Relaxed surfaces of TlLaSeTe (F-43m)

Miller indices refer to the conventional cell with roughly a = 13.0 Å. A slab's termination, or an adsorbate's site, needn't be the most stable one. Unless it was free, the lattice is the bulk crystal's, which may come from another functional.

A (100) slab (8 La, 8 Se, 8 Te and 8 Tl atoms), relaxed in r2SCAN+rVV10:
32
Lattice="9.1841 0 0 0 9.1841 0 0 0 25.617" pbc="T T F"
Tl 2.326 0 7.856
Tl 6.858 0 7.856
Te 0 2.463 7.857
Te 0 6.721 7.857
Se 4.592 2.586 8.15
La 2.37 4.592 8.154
La 6.814 4.592 8.154
Se 4.592 6.598 8.15
Se 2.579 4.592 11.031
Se 6.605 4.592 11.031
La 4.592 2.357 11.119
La 4.592 6.827 11.119
Te 2.361 0 11.211
Te 6.823 0 11.211
Tl 0 2.492 11.186
Tl 0 6.693 11.186
Te 4.592 2.231 14.406
Tl 2.101 4.592 14.431
Tl 7.084 4.592 14.431
Te 4.592 6.953 14.406
La 2.235 0 14.498
La 6.949 0 14.498
Se 0 2.013 14.586
Se 0 7.171 14.586
Se 2.006 0 17.467
Se 7.178 0 17.467
La 0 2.222 17.463
La 0 6.963 17.463
Tl 4.592 2.266 17.761
Te 2.129 4.592 17.76
Te 7.055 4.592 17.76
Tl 4.592 6.918 17.761

A (100) slab (8 La, 8 Se, 8 Te and 8 Tl atoms), relaxed in r2SCAN+rVV10:
32
Lattice="9.1841 0 0 0 9.1841 0 0 0 25.7748" pbc="T T F"
Se 1.946 0 7.899
Se 7.238 0 7.899
La 0 2.159 8.131
Te 2.204 4.592 8.07
Te 6.98 4.592 8.07
La 0 7.025 8.131
Tl 4.592 2.105 8.182
Tl 4.592 7.079 8.182
Tl 2.443 0 11.053
Tl 6.741 0 11.053
Te 0 2.357 11.255
La 2.39 4.592 11.302
La 6.794 4.592 11.302
Te 0 6.827 11.255
Se 4.592 2.575 11.428
Se 4.592 6.609 11.428
Se 2.575 4.592 14.347
Se 6.609 4.592 14.347
Te 2.357 0 14.52
Te 6.827 0 14.52
La 4.592 2.39 14.473
La 4.592 6.794 14.473
Tl 0 2.443 14.722
Tl 0 6.741 14.722
La 2.159 0 17.643
La 7.025 0 17.643
Tl 2.105 4.592 17.593
Tl 7.079 4.592 17.593
Te 4.592 2.204 17.705
Te 4.592 6.98 17.705
Se 0 1.946 17.876
Se 0 7.238 17.876

A (311) slab (12 La, 12 Se, 12 Te and 12 Tl atoms), relaxed in r2SCAN+rVV10 with the first 20 atoms held:
48
Lattice="9.1841 0 0 -4.592 15.2301 0 0 0 29.3639" pbc="T T F"
Se 2.574 3.545 12.644
Se 6.61 3.545 12.644
Te 0 11.159 12.807
Se 4.592 11.244 13.118
La 4.592 5.488 13.712
Tl 0 5.337 13.836
La -2.38 13.128 13.854
La 2.38 13.128 13.854
Te 0 15.189 14.707
Te 2.364 7.594 14.824
Te 6.82 7.594 14.824
Se 4.592 14.894 14.839
Tl 2.129 2.127 15.652
Tl 7.055 2.127 15.652
La 4.592 9.793 15.741
Tl 0 9.792 15.937
Se -2.574 11.853 16.56
Se 2.574 11.853 16.56
Te 4.592 4.236 16.723
Se 0 4.321 17.035
Tl 2.382 0.833 8.128
Tl 6.802 0.833 8.128
Te 0 2.922 8.815
Se 4.592 2.851 9.162
La 2.363 4.741 10.071
La 6.821 4.741 10.071
Tl 4.592 12.411 10.228
Te 0 6.748 10.731
Se 4.592 6.513 10.876
Te -2.3 14.581 10.945
Te 2.3 14.581 10.945
La 4.592 1.393 11.827
Tl -2.272 9.032 11.794
Tl 2.272 9.032 11.794
Tl 0 1.492 12.021
La 4.592 13.806 17.499
Tl 0 13.683 17.717
La 2.289 6.261 17.78
La 6.895 6.261 17.78
Te 4.592 8.27 18.606
Te 2.161 0.615 18.719
Te 7.023 0.615 18.719
Se 0 7.935 18.851
La 0 2.796 19.421
Tl 4.592 2.648 19.668
Se 1.998 4.827 20.495
Se 7.186 4.827 20.495
La 0 6.581 21.238

A (111) slab (8 La, 8 Se, 8 Te and 8 Tl atoms), relaxed in r2SCAN+rVV10 with the first 12 atoms held:
32
Lattice="9.1841 0 0 -4.592 7.9537 0 0 0 30.6033" pbc="T T F"
Se 2.574 1.486 13.399
Se 6.61 1.486 13.399
Se 4.592 4.981 13.399
Te 0 5.302 13.428
Tl 0 2.459 15.319
La 4.592 2.651 15.284
Tl -2.463 6.724 15.319
Tl 2.463 6.724 15.319
Te 4.592 0.079 17.289
Te 2.364 3.937 17.289
Te 6.82 3.937 17.289
Se 0 0 17.602
Tl 2.346 1.354 8.159
Tl 6.838 1.354 8.159
Tl 4.592 5.245 8.159
Te 0 2.674 9.883
Te -2.276 6.617 9.883
Te 2.276 6.617 9.883
Se 4.592 2.651 10
La 4.592 0.071 11.683
La 2.357 3.941 11.683
La 6.827 3.941 11.683
Tl 0 0 11.929
La 2.268 1.31 19.173
La 6.916 1.31 19.173
La 4.592 5.334 19.173
Tl 0 5.302 19.378
Se 0 2.329 20.936
Te 4.592 2.651 20.922
Se -2.575 6.789 20.936
Se 2.575 6.789 20.936
La 0 0 22.402

A (211) slab (16 La, 16 Se, 16 Te and 16 Tl atoms), relaxed in r2SCAN+rVV10 with the first 33 atoms held:
64
Lattice="9.1841 0 0 0 22.4963 0 0 0 30.2215" pbc="T T F"
Se 0 17.923 12.214
Se 2.574 2.926 13.058
Se 6.61 2.926 13.058
Tl 2.463 8.504 13.122
Tl 6.721 8.504 13.122
Te 2.228 14.032 13.258
Te 6.956 14.032 13.258
La 2.212 19.65 13.267
La 6.972 19.65 13.267
La 4.592 4.653 14.448
Tl 0 4.483 14.544
Te 0 10.395 14.544
La 0 16.037 14.544
Se 0 21.218 14.544
Te 4.592 21.531 14.465
Tl 4.592 16.003 14.737
Se 4.592 10.424 14.866
Se 2.018 17.923 15.709
Se 7.166 17.923 15.709
Tl 2.129 1.005 15.774
Tl 7.055 1.005 15.774
Te 2.364 6.534 15.909
Te 6.82 6.534 15.909
La 2.38 12.151 15.918
La 6.804 12.151 15.918
Te 0 14.032 17.117
La 0 19.65 17.099
Te 4.592 2.896 17.196
La 4.592 8.538 17.196
Se 4.592 13.719 17.196
Tl 4.592 19.48 17.196
Tl 0 8.504 17.388
Se 0 2.926 17.517
Tl 2.402 1.054 8.132
Tl 6.782 1.054 8.132
Te 0 2.97 9.17
Se 4.592 2.855 9.512
Tl 0 19.628 9.54
Te 2.297 21.589 10.649
Te 6.887 21.589 10.649
La 2.342 4.555 10.734
La 6.842 4.555 10.734
Tl 2.244 16.022 10.826
Tl 6.94 16.022 10.826
Se 4.592 6.145 11.825
Te 0 6.419 11.751
La 4.592 0.953 11.879
Te 4.592 17.908 11.954
Tl 0 1.001 12.1
Tl 4.592 12.154 12.194
Se 2.605 10.425 18.423
Se 6.579 10.425 18.423
La 2.289 4.707 18.589
La 6.896 4.707 18.589
Te 2.165 21.483 18.566
Te 7.019 21.483 18.566
La 4.592 12.076 19.398
La 0 1.016 19.61
Tl 4.592 0.834 19.841
Te 4.592 6.539 19.759
Se 0 6.161 19.944
Se 2.003 2.826 21.02
Se 7.182 2.826 21.02
La 0 4.414 22.057
